Relaxed structures from a DFT study of these cases:
- a regular C-C bond near the interface of SiO2 on the polar faces of 4H-SiC (model 4)
- a regular C-C bond with added H near the interface of SiO2 on the polar faces of 4H-SiC (model 4)

They can include metastable forms and reference structures, such as a clean host or a free molecule. Learned potentials proposed many of the starting structures, and made any amorphous part.

A periodic cell (C92H9O62Si118, charge -1), relaxed in r2SCAN:
281
Lattice="11.0972 0 0 -0.4268 11.089 0 -0.2095 -0.4619 25.8273" pbc="T T T"
C 10.212 9.213 0.545
C 8.884 4.119 0.634
C 1.645 0.392 0.701
C 9.737 1.121 0.71
C 6.71 1.914 0.676
C 0.761 3.327 0.702
C 7.177 9.958 0.684
C 4.181 10.664 0.733
C 3.768 2.573 0.82
C 5.92 4.713 0.8
C 2.946 5.532 0.768
C -0.044 6.277 0.751
C 8.045 7.03 0.78
C 5.072 7.734 0.818
C 2.184 8.559 0.755
Si 6.316 0.149 1.252
Si 0.35 1.606 1.338
Si 8.449 2.369 1.291
Si 2.479 3.816 1.35
Si 10.593 4.567 1.335
Si 1.68 6.786 1.298
Si 9.769 7.519 1.302
Si 0.805 9.745 1.303
Si 8.921 10.457 1.255
Si 3.349 0.84 1.37
Si 7.627 5.302 1.364
Si 4.644 6.004 1.356
Si 6.771 8.235 1.381
Si 5.445 3.054 1.509
Si 3.843 8.97 1.508
C 6.351 0.127 3.188
C 0.365 1.599 3.225
C 8.471 2.348 3.202
C 2.491 3.813 3.247
C 10.603 4.557 3.226
C 1.664 6.79 3.211
C 9.766 7.524 3.208
C 0.797 9.726 3.205
C 8.915 10.461 3.175
C 3.356 0.846 3.257
C 5.478 3.059 3.34
C 7.625 5.293 3.252
C 4.657 6.017 3.255
C 6.778 8.255 3.26
C 3.812 8.986 3.339
Si 9.752 1.104 3.837
Si -0.052 6.292 3.842
Si 10.186 9.239 3.845
Si 7.205 9.985 3.844
Si 1.644 0.363 3.863
Si 6.78 1.832 3.883
Si 3.76 2.573 3.908
Si 0.784 3.324 3.866
Si 8.904 4.061 3.868
Si 5.925 4.798 3.907
Si 2.933 5.542 3.861
Si 8.063 7.023 3.869
Si 5.087 7.742 3.911
Si 2.077 8.499 3.878
Si 4.231 10.727 3.892
C 1.648 0.368 5.747
C 9.754 1.103 5.732
C 0.786 3.321 5.747
C 2.931 5.544 5.744
C -0.058 6.285 5.731
C 10.187 9.245 5.733
C 7.204 9.984 5.738
C 6.78 1.837 5.768
C 3.776 2.579 5.777
C 8.905 4.056 5.751
C 5.925 4.799 5.777
C 8.057 7.019 5.751
C 5.076 7.754 5.777
C 2.073 8.505 5.754
C 4.226 10.726 5.769
Si 8.058 0.609 6.402
Si 5.07 1.355 6.418
Si 2.068 2.097 6.398
Si 10.179 2.824 6.393
Si 7.205 3.563 6.409
Si 4.21 4.308 6.394
Si 1.219 5.05 6.371
Si 9.334 5.782 6.382
Si 6.35 6.523 6.407
Si 3.359 7.27 6.388
Si 0.366 8.011 6.382
Si 8.482 8.749 6.379
Si 5.503 9.488 6.403
Si 2.51 10.232 6.391
Si 10.61 10.969 6.383
C -0.054 -0.111 8.274
C 8.057 0.609 8.293
C 5.069 1.354 8.31
C 2.071 2.11 8.28
C 10.177 2.823 8.289
C 7.204 3.562 8.299
C 4.211 4.306 8.27
C 1.218 5.051 8.25
C 9.328 5.778 8.268
C 6.338 6.523 8.285
C 3.359 7.273 8.267
C 0.367 8.013 8.27
C 8.482 8.745 8.266
C 5.504 9.488 8.295
C 2.513 10.238 8.275
Si 1.662 0.389 8.905
Si 9.755 1.099 8.944
Si 6.781 1.839 8.948
Si 3.781 2.589 8.926
Si 0.781 3.339 8.912
Si 8.909 4.058 8.937
Si 5.914 4.792 8.915
Si 2.929 5.539 8.877
Si -0.061 6.275 8.883
Si 8.044 7.014 8.891
Si 5.062 7.764 8.919
Si 2.084 8.511 8.893
Si 10.187 9.256 8.896
Si 7.216 9.974 8.929
Si 4.219 10.712 8.943
C 2.924 5.538 10.732
C 1.678 0.408 10.774
C 9.753 1.095 10.844
C 6.78 1.834 10.829
C 3.774 2.598 10.808
C 0.766 3.353 10.792
C 8.905 4.061 10.835
C 5.903 4.783 10.79
C -0.061 6.279 10.751
C 8.038 7.009 10.754
C 5.059 7.762 10.806
C 2.085 8.516 10.763
C 10.197 9.264 10.77
C 7.227 9.967 10.816
C 4.225 10.705 10.833
Si 1.654 6.779 11.344
Si 9.758 7.524 11.329
Si 0.373 1.621 11.423
Si 2.475 3.832 11.414
Si 7.598 5.284 11.421
Si 4.616 6.024 11.397
Si 6.779 8.247 11.426
Si 0.822 9.777 11.372
Si 6.374 0.099 11.474
Si 3.397 0.883 11.473
Si 8.479 2.335 11.519
Si 5.476 3.052 11.468
Si 10.597 4.595 11.493
Si 3.769 8.978 11.493
Si 8.924 10.449 11.513
C 9.74 7.54 13.143
C 1.655 6.793 13.178
C 0.864 9.859 13.215
C 6.413 0.045 13.343
C 0.376 1.644 13.28
C 5.443 2.989 13.342
C 2.361 3.925 13.271
C 7.535 5.272 13.3
C 4.578 6.015 13.265
C 6.787 8.222 13.314
C 3.51 0.918 13.372
C 8.479 2.325 13.43
C 10.557 4.652 13.493
C 3.762 8.942 13.454
C 8.946 10.416 13.534
H 3.103 3.234 13.682
Si 8.098 7.002 13.815
Si 1.74 0.48 13.882
Si 5.785 4.74 13.893
Si 2.864 5.58 13.858
Si -0.021 6.516 13.931
Si 5.091 7.688 13.92
Si 1.91 8.481 13.931
Si 10.364 9.136 13.932
Si 9.796 1.113 14.001
Si 0.743 3.365 13.96
Si 8.809 4.09 14.016
Si 7.178 9.909 14.048
Si 4.266 10.725 13.993
Si 6.657 1.779 14.053
C 4.506 1.946 14.119
H 4.066 2.364 15.024
C 0.379 8.047 15.157
O 8.437 6.966 15.431
O 1.57 0.54 15.533
O 5.616 4.874 15.53
O 2.793 5.522 15.497
O 5.378 7.488 15.543
O 10.086 1.175 15.641
O 0.811 3.091 15.609
O 4.282 10.494 15.63
O 7.045 1.884 15.662
O 8.581 4.334 15.652
O 6.833 9.823 15.692
Si 0.481 1.583 16.166
H 0.359 8.111 16.238
Si 8.443 5.73 16.481
Si 5.597 6.189 16.499
Si 5.505 10.13 16.614
Si 2.893 5.505 17.1
Si 6.747 1.793 17.231
O 7.031 6.005 17.291
O 9.768 5.737 17.406
O 4.299 6.266 17.482
O 6.269 0.3 17.568
O 5.534 2.804 17.573
O 1.44 6.09 17.555
O 0.579 1.499 17.763
O 3.208 4.092 17.84
O 4.951 9.129 17.8
O 8.015 1.985 18.244
Si -0.037 6.212 18.225
Si 4.474 3.416 18.612
O -0.358 7.772 18.565
O 10.498 10.399 19.122
Si 0.248 0.893 19.213
Si 4.593 9.622 19.31
O 3.928 -0.268 19.404
O 3.74 2.299 19.483
O 5.398 4.306 19.639
O 0.028 5.26 19.56
Si -0.023 8.966 19.6
O 10.134 1.792 19.826
Si 8.512 1.969 19.793
O 1.579 9.016 19.752
O 1.593 0.932 20.118
O 5.924 10.063 20.062
Si 3.213 0.962 20.163
O 2.251 6.479 20.239
O 4.028 8.385 20.208
O 7.929 3.383 20.389
Si 2.526 8.035 20.622
O 7.994 0.77 20.774
Si 6.437 3.891 20.825
Si 1.076 5.47 20.753
O 8.227 9.258 20.928
O 10.569 8.507 21.075
Si 7.071 10.362 21.107
O 1.796 4.163 21.394
O 5.803 2.604 21.57
O 3.669 1.057 21.732
O 8.582 6.743 21.715
O 6.535 5.145 21.846
Si 9.151 8.258 21.784
O 0.39 6.19 22.034
O 2.14 8.224 22.204
Si 4.574 2.154 22.493
O 6.58 10.087 22.632
Si 7.486 6.1 22.728
O 3.774 3.497 22.929
Si 2.44 4.371 22.886
Si 1.391 7.031 23.027
O 2.615 5.953 23.289
O 6.636 7.375 23.358
O 9.19 8.563 23.392
Si 6.255 8.942 23.735
O 5.206 1.543 23.866
O 8.23 5.167 23.872
O 4.646 9.035 23.943
O 7.653 2.544 24.04
O 2.97 -0.346 24.134
O 1.001 1.436 24.101
O 10.12 3.251 24.083
O 1.469 3.933 24.076
O -0.022 10.065 24.067
O 0.334 7.473 24.174
Si 10.373 8.683 24.507
Si 8.65 3.728 24.569
Si 1.474 0.006 24.674
Si 0.473 2.848 24.685
Si 6.268 2.274 24.849
Si 3.47 9.626 24.869
O 7.049 9.441 25.058
O 5.738 3.835 25.206
O 2.459 8.327 25.192
H 9.534 0.667 25.437
H 2.773 5.079 25.506
H -0.257 5.798 25.484
H 7.794 6.571 25.516
H 3.623 2.123 25.553
H 4.806 7.279 25.553

A periodic cell (C92H9O62Si118, charge +1), relaxed in r2SCAN:
281
Lattice="11.0972 0 0 -0.4268 11.089 0 -0.2095 -0.4619 25.8273" pbc="T T T"
C 10.209 9.21 0.548
C 8.882 4.114 0.644
C 1.642 0.388 0.708
C 9.736 1.118 0.718
C 6.71 1.911 0.69
C 0.76 3.325 0.709
C 7.173 9.959 0.687
C 4.177 10.66 0.741
C 3.767 2.57 0.829
C 5.919 4.711 0.809
C 2.945 5.529 0.776
C -0.045 6.274 0.759
C 8.044 7.027 0.789
C 5.069 7.732 0.825
C 2.178 8.555 0.765
Si 6.312 0.147 1.256
Si 0.349 1.603 1.342
Si 8.449 2.366 1.297
Si 10.592 4.565 1.338
Si 1.678 6.783 1.302
Si 9.768 7.516 1.305
Si 0.801 9.742 1.306
Si 8.918 10.455 1.255
Si 3.346 0.837 1.373
Si 2.478 3.813 1.352
Si 7.626 5.299 1.369
Si 4.643 6.002 1.36
Si 6.769 8.233 1.381
Si 5.444 3.052 1.516
Si 3.839 8.966 1.513
C 6.35 0.125 3.197
C 0.365 1.596 3.233
C 8.472 2.346 3.212
C 10.604 4.555 3.234
C 1.664 6.787 3.219
C 9.766 7.522 3.216
C 0.796 9.723 3.213
C 8.914 10.459 3.182
C 3.356 0.843 3.265
C 2.492 3.81 3.254
C 7.626 5.291 3.262
C 4.657 6.015 3.264
C 6.777 8.254 3.267
C 3.811 8.983 3.348
C 5.479 3.057 3.35
Si 9.752 1.101 3.837
Si -0.051 6.289 3.843
Si 10.186 9.236 3.845
Si 7.204 9.983 3.844
Si 1.644 0.36 3.862
Si 6.782 1.83 3.882
Si 3.761 2.571 3.907
Si 0.785 3.323 3.865
Si 8.906 4.059 3.869
Si 5.927 4.796 3.907
Si 2.934 5.54 3.861
Si 8.064 7.022 3.869
Si 5.087 7.74 3.912
Si 2.077 8.496 3.879
Si 4.23 10.724 3.892
C 9.756 1.102 5.742
C -0.054 6.283 5.741
C 10.187 9.242 5.744
C 7.204 9.984 5.748
C 1.649 0.364 5.756
C 6.784 1.836 5.775
C 3.779 2.576 5.784
C 0.79 3.32 5.754
C 8.909 4.055 5.761
C 5.93 4.798 5.785
C 2.934 5.542 5.752
C 8.06 7.019 5.762
C 5.078 7.753 5.788
C 2.075 8.501 5.765
C 4.227 10.723 5.777
Si 8.06 0.608 6.399
Si 5.074 1.35 6.409
Si 2.07 2.093 6.391
Si 10.186 2.823 6.39
Si 7.209 3.563 6.404
Si 4.214 4.307 6.387
Si 1.224 5.047 6.371
Si 9.339 5.783 6.38
Si 6.353 6.523 6.405
Si 3.361 7.265 6.389
Si 0.367 8.008 6.381
Si 8.481 8.75 6.38
Si 5.504 9.487 6.402
Si 2.512 10.228 6.389
Si 10.611 10.966 6.378
C -0.054 -0.115 8.279
C 8.059 0.611 8.305
C 5.078 1.348 8.31
C 2.077 2.103 8.283
C 10.189 2.822 8.301
C 7.212 3.564 8.308
C 4.22 4.303 8.272
C 1.227 5.047 8.262
C 9.335 5.783 8.278
C 6.342 6.524 8.295
C 3.363 7.265 8.281
C 0.369 8.011 8.281
C 8.479 8.751 8.281
C 5.504 9.488 8.309
C 2.516 10.231 8.287
Si 1.66 0.382 8.892
Si 9.761 1.097 8.931
Si 6.783 1.843 8.933
Si 3.79 2.583 8.894
Si 0.798 3.335 8.911
Si 8.923 4.062 8.924
Si 5.92 4.794 8.904
Si 2.938 5.529 8.879
Si -0.051 6.273 8.882
Si 8.049 7.018 8.887
Si 5.065 7.763 8.916
Si 2.087 8.501 8.893
Si 10.186 9.253 8.892
Si 7.212 9.981 8.934
Si 4.22 10.712 8.937
C 1.668 0.395 10.768
C 9.756 1.094 10.848
C 6.785 1.846 10.844
C 3.796 2.578 10.774
C 0.798 3.343 10.816
C 8.929 4.068 10.839
C 5.914 4.788 10.796
C 2.943 5.516 10.752
C -0.044 6.275 10.763
C 8.044 7.018 10.762
C 5.063 7.766 10.818
C 2.088 8.499 10.777
C 10.192 9.26 10.778
C 7.214 9.984 10.851
C 4.221 10.708 10.859
Si 9.769 7.517 11.331
Si 3.37 0.882 11.438
Si 0.376 1.61 11.413
Si 5.473 3.065 11.432
Si 2.529 3.791 11.415
Si 7.617 5.293 11.402
Si 4.628 6.031 11.394
Si 1.674 6.753 11.358
Si 6.781 8.252 11.429
Si 0.818 9.758 11.363
Si 6.359 0.123 11.48
Si 8.495 2.347 11.47
Si 10.638 4.588 11.483
Si 3.767 8.976 11.483
Si 8.924 10.448 11.513
C 1.71 6.7 13.205
C 9.763 7.515 13.154
C 0.86 9.806 13.21
C 0.359 1.618 13.275
C 2.643 3.671 13.322
C 7.58 5.278 13.291
C 4.61 6.034 13.271
C 6.791 8.242 13.327
C 6.362 0.13 13.418
C 3.407 1.033 13.365
C 8.475 2.365 13.412
C 5.319 3.019 13.373
C 10.667 4.615 13.51
C 3.75 8.978 13.467
C 8.933 10.419 13.554
C 3.778 2.578 13.796
Si 8.114 7.014 13.816
Si 1.672 0.423 13.881
Si 6.74 1.877 13.93
Si 5.822 4.789 13.89
Si 2.941 5.464 13.882
Si 0.017 6.49 13.947
Si 5.099 7.708 13.937
Si 1.914 8.43 13.94
Si 10.365 9.109 13.95
Si 9.8 1.107 14.005
Si 0.875 3.287 13.974
Si 8.892 4.13 13.967
Si 4.185 10.755 13.983
Si 7.16 9.926 14.067
H 3.761 2.599 14.889
C 0.392 8.02 15.165
O 8.446 6.915 15.43
O 1.486 0.449 15.53
O 5.671 4.883 15.528
O 2.833 5.426 15.516
O 10.045 1.243 15.643
O 0.893 3.027 15.621
O 8.543 4.266 15.642
O 5.379 7.492 15.558
O 4.254 10.669 15.628
O 7.097 2.157 15.74
O 6.775 9.828 15.691
H 7.704 2.993 15.759
Si 0.468 1.549 16.194
H 0.395 8.077 16.246
Si 8.446 5.709 16.504
Si 5.603 6.191 16.516
Si 5.452 10.161 16.603
Si 2.883 5.501 17.127
O 7.04 5.982 17.308
Si 6.688 1.857 17.377
O 9.791 5.672 17.374
O 6.308 0.339 17.5
O 1.429 6.114 17.517
O 4.303 6.255 17.482
O 5.427 2.807 17.596
O 0.55 1.468 17.781
O 4.872 9.191 17.775
O 3.16 4.122 17.929
Si -0.036 6.198 18.228
O 7.964 2.078 18.323
O -0.4 7.749 18.546
Si 4.414 3.439 18.703
O 10.465 10.378 19.124
Si 0.221 0.865 19.243
Si 4.558 9.635 19.324
O 3.912 -0.243 19.42
O 3.692 2.31 19.547
O 0.043 5.234 19.542
Si -0.053 8.94 19.596
O 5.411 4.297 19.671
O 1.552 8.992 19.723
O 10.114 1.785 19.84
Si 8.504 1.99 19.885
O 5.928 10.066 20.008
O 1.562 0.908 20.146
Si 3.178 0.957 20.217
O 2.245 6.467 20.215
O 4.005 8.386 20.195
O 7.93 3.396 20.484
Si 2.501 8.023 20.612
O 7.963 0.761 20.791
Si 1.08 5.453 20.753
Si 6.421 3.888 20.896
O 8.212 9.251 20.924
O 10.543 8.475 21.063
Si 7.046 10.34 21.106
O 1.806 4.153 21.394
O 5.773 2.58 21.582
O 8.547 6.735 21.723
O 3.644 1.037 21.774
Si 9.127 8.245 21.791
O 6.493 5.142 21.904
O 0.384 6.179 22.02
O 2.117 8.218 22.187
Si 4.554 2.137 22.532
O 6.533 10.062 22.614
Si 7.471 6.098 22.765
Si 2.434 4.369 22.898
O 3.764 3.487 22.951
Si 1.377 7.024 23.023
O 2.608 5.954 23.281
O 6.627 7.371 23.392
O 9.179 8.563 23.392
Si 6.234 8.936 23.749
O 5.201 1.528 23.891
O 8.231 5.165 23.889
O 7.646 2.542 24.043
O 4.628 9.02 23.952
O 2.964 -0.351 24.141
O 1.004 1.437 24.105
O 10.114 3.239 24.089
O 1.453 3.942 24.081
O -0.03 10.065 24.07
O 0.32 7.468 24.165
Si 10.365 8.683 24.507
Si 8.648 3.721 24.578
Si 1.468 0.004 24.678
Si 0.469 2.845 24.69
Si 6.269 2.27 24.864
Si 3.458 9.621 24.879
O 7.034 9.463 25.058
O 5.738 3.831 25.217
O 2.445 8.324 25.201
H 9.532 0.668 25.445
H 2.773 5.078 25.513
H -0.257 5.796 25.491
H 7.795 6.567 25.525
H 3.623 2.12 25.562
H 4.8 7.275 25.56

A periodic cell (C92H9O62Si118, charge +1), relaxed in r2SCAN:
281
Lattice="11.0972 0 0 -0.4268 11.089 0 -0.2095 -0.4619 25.8273" pbc="T T T"
C 8.883 4.121 0.642
C 10.211 9.215 0.557
C 1.643 0.393 0.71
C 9.737 1.123 0.719
C 6.712 1.916 0.689
C 0.76 3.329 0.711
C 7.174 9.963 0.682
C 4.178 10.665 0.74
C 3.768 2.574 0.829
C 5.921 4.715 0.811
C 2.946 5.533 0.779
C -0.045 6.279 0.762
C 8.045 7.031 0.789
C 5.07 7.736 0.825
C 2.18 8.56 0.763
Si 6.314 0.151 1.254
Si 0.35 1.608 1.343
Si 8.451 2.372 1.296
Si 10.592 4.569 1.34
Si 1.679 6.787 1.303
Si 9.768 7.52 1.308
Si 0.803 9.747 1.309
Si 8.918 10.459 1.256
Si 3.347 0.841 1.374
Si 2.478 3.817 1.354
Si 7.627 5.304 1.371
Si 4.644 6.006 1.361
Si 6.77 8.238 1.38
Si 5.445 3.056 1.516
Si 3.841 8.97 1.512
C 6.351 0.128 3.197
C 0.365 1.599 3.235
C 8.472 2.35 3.213
C 10.604 4.558 3.237
C 1.664 6.79 3.221
C 9.766 7.524 3.219
C 0.796 9.725 3.216
C 8.913 10.462 3.183
C 3.356 0.846 3.266
C 2.491 3.813 3.256
C 7.627 5.294 3.264
C 4.657 6.017 3.265
C 6.777 8.256 3.266
C 3.811 8.986 3.348
C 5.479 3.06 3.351
Si 9.752 1.104 3.838
Si -0.051 6.291 3.845
Si 10.185 9.239 3.847
Si 7.204 9.986 3.845
Si 1.643 0.362 3.864
Si 6.782 1.833 3.883
Si 3.761 2.573 3.908
Si 0.784 3.325 3.867
Si 8.905 4.062 3.871
Si 5.927 4.799 3.909
Si 2.934 5.542 3.862
Si 8.063 7.025 3.871
Si 5.087 7.742 3.912
Si 2.077 8.498 3.881
Si 4.23 10.726 3.892
C 9.754 1.103 5.744
C -0.055 6.283 5.744
C 10.185 9.242 5.745
C 7.203 9.984 5.75
C 1.648 0.365 5.757
C 6.783 1.837 5.776
C 3.778 2.577 5.786
C 0.788 3.32 5.757
C 8.908 4.056 5.764
C 5.928 4.799 5.787
C 2.932 5.543 5.754
C 8.058 7.02 5.764
C 5.077 7.754 5.789
C 2.074 8.502 5.767
C 4.225 10.723 5.778
Si 8.058 0.609 6.401
Si 5.073 1.351 6.41
Si 2.068 2.094 6.392
Si 10.184 2.824 6.393
Si 7.207 3.563 6.407
Si 4.213 4.308 6.389
Si 1.222 5.047 6.373
Si 9.336 5.783 6.383
Si 6.351 6.523 6.407
Si 3.36 7.266 6.39
Si 0.366 8.009 6.383
Si 8.479 8.749 6.381
Si 5.503 9.487 6.403
Si 2.51 10.228 6.39
Si 10.609 10.966 6.38
C -0.057 -0.116 8.282
C 8.057 0.61 8.307
C 5.076 1.346 8.31
C 2.074 2.102 8.285
C 10.186 2.822 8.306
C 7.209 3.564 8.311
C 4.218 4.302 8.275
C 1.224 5.046 8.267
C 9.332 5.781 8.282
C 6.34 6.523 8.297
C 3.361 7.264 8.283
C 0.366 8.009 8.284
C 8.476 8.748 8.283
C 5.502 9.487 8.31
C 2.512 10.229 8.288
Si 1.657 0.38 8.891
Si 9.756 1.096 8.935
Si 6.781 1.842 8.94
Si 3.79 2.582 8.893
Si 0.794 3.333 8.91
Si 8.917 4.061 8.93
Si 5.918 4.793 8.911
Si 2.937 5.529 8.879
Si -0.055 6.272 8.884
Si 8.045 7.016 8.893
Si 5.063 7.762 8.92
Si 2.084 8.499 8.893
Si 10.181 9.251 8.894
Si 7.21 9.979 8.936
Si 4.217 10.71 8.937
C 1.664 0.392 10.772
C 6.782 1.843 10.844
C 3.796 2.575 10.773
C 0.795 3.34 10.823
C 8.922 4.065 10.845
C 5.911 4.787 10.802
C 2.941 5.516 10.755
C -0.048 6.272 10.767
C 8.039 7.014 10.769
C 5.059 7.764 10.823
C 2.085 8.494 10.779
C 10.187 9.256 10.781
C 7.211 9.981 10.847
C 9.751 1.093 10.856
C 4.216 10.704 10.852
Si 9.762 7.513 11.335
Si 3.372 0.878 11.432
Si 0.37 1.602 11.407
Si 5.475 3.06 11.445
Si 2.534 3.791 11.4
Si 7.612 5.29 11.42
Si 4.629 6.028 11.402
Si 1.67 6.75 11.36
Si 6.778 8.252 11.436
Si 0.812 9.751 11.359
Si 6.355 0.119 11.485
Si 8.484 2.346 11.489
Si 10.623 4.587 11.478
Si 3.765 8.976 11.485
Si 8.915 10.444 11.515
C 1.705 6.696 13.211
C 9.758 7.508 13.158
C 0.852 9.799 13.207
C 0.358 1.61 13.294
C 2.646 3.669 13.32
C 7.575 5.275 13.309
C 4.606 6.029 13.284
C 6.787 8.244 13.333
C 6.353 0.121 13.389
C 3.407 1.029 13.36
C 8.466 2.359 13.421
C 5.317 3.012 13.368
C 10.656 4.607 13.518
C 3.743 8.976 13.47
C 8.926 10.417 13.565
C 3.787 2.571 13.791
Si 0.868 3.298 13.847
Si 8.105 7.015 13.834
Si 1.684 0.404 13.859
Si 5.821 4.773 13.908
Si 2.941 5.469 13.885
Si 5.098 7.71 13.942
Si 1.915 8.429 13.941
Si 9.769 1.111 13.995
Si 6.731 1.858 14.017
Si 8.859 4.11 14.031
Si 0.011 6.489 13.951
Si 10.354 9.103 13.951
Si 4.198 10.754 13.984
Si 7.135 9.937 14.079
H 3.781 2.587 14.885
C 0.392 8.021 15.168
O 8.437 6.973 15.447
O 1.508 0.409 15.527
O 5.649 4.891 15.54
O 2.773 5.362 15.53
O 10.06 1.255 15.643
O 6.921 1.925 15.646
O 5.372 7.496 15.56
O 4.24 10.686 15.628
O 0.939 2.983 15.657
O 8.618 4.341 15.659
O 6.751 9.86 15.704
Si 0.451 1.398 16.23
H 1.643 3.438 16.152
H 0.39 8.078 16.249
Si 8.465 5.739 16.503
Si 5.624 6.202 16.518
Si 5.435 10.212 16.631
Si 2.901 5.542 17.141
Si 6.702 1.851 17.244
O 7.052 6.008 17.31
O 9.801 5.733 17.401
O 1.439 6.127 17.536
O 4.312 6.276 17.484
O 6.243 0.357 17.59
O 5.476 2.85 17.57
O 0.592 1.438 17.797
O 4.842 9.194 17.765
O 3.154 4.105 17.86
O 7.998 2.049 18.208
Si -0.03 6.227 18.258
O -0.375 7.777 18.584
Si 4.431 3.425 18.653
O 10.472 10.388 19.154
Si 0.219 0.869 19.285
Si 4.567 9.623 19.323
O 3.923 -0.256 19.468
O 3.68 2.29 19.47
O 0.055 5.24 19.555
Si -0.034 8.958 19.639
O 5.351 4.317 19.664
O 10.098 1.802 19.805
Si 8.471 1.988 19.779
O 1.569 9.016 19.756
O 5.953 9.995 20.003
O 1.565 0.929 20.169
Si 3.19 0.969 20.216
O 2.242 6.479 20.224
O 4.014 8.37 20.193
O 7.893 3.399 20.372
Si 2.515 8.031 20.631
O 7.937 0.772 20.717
Si 6.41 3.904 20.847
Si 1.087 5.46 20.771
O 8.257 9.293 20.939
O 10.571 8.492 21.106
Si 7.057 10.351 21.087
O 1.821 4.162 21.405
O 5.784 2.602 21.567
O 8.56 6.758 21.718
O 3.642 1.092 21.771
Si 9.14 8.266 21.81
O 6.518 5.156 21.857
O 0.392 6.183 22.038
O 2.131 8.221 22.206
Si 4.573 2.171 22.528
O 6.545 10.082 22.602
Si 7.473 6.111 22.743
Si 2.45 4.38 22.909
O 3.796 3.525 22.958
Si 1.384 7.032 23.041
O 2.613 5.963 23.302
O 6.624 7.385 23.369
O 9.175 8.566 23.413
Si 6.239 8.952 23.734
O 5.213 1.545 23.882
O 8.221 5.174 23.877
O 4.632 9.039 23.944
O 7.656 2.548 24.045
O 2.964 -0.34 24.141
O 0.989 1.437 24.107
O 10.122 3.269 24.089
O 1.475 3.932 24.087
O -0.026 10.064 24.073
O 0.321 7.471 24.179
Si 10.367 8.687 24.52
Si 8.65 3.736 24.574
Si 1.467 0.009 24.68
Si 0.47 2.852 24.692
Si 6.277 2.277 24.864
Si 3.461 9.63 24.875
O 7.034 9.467 25.053
O 5.746 3.838 25.219
O 2.449 8.331 25.199
H 9.534 0.671 25.446
H 2.774 5.081 25.516
H -0.258 5.8 25.494
H 7.798 6.569 25.525
H 3.624 2.124 25.563
H 4.801 7.28 25.559
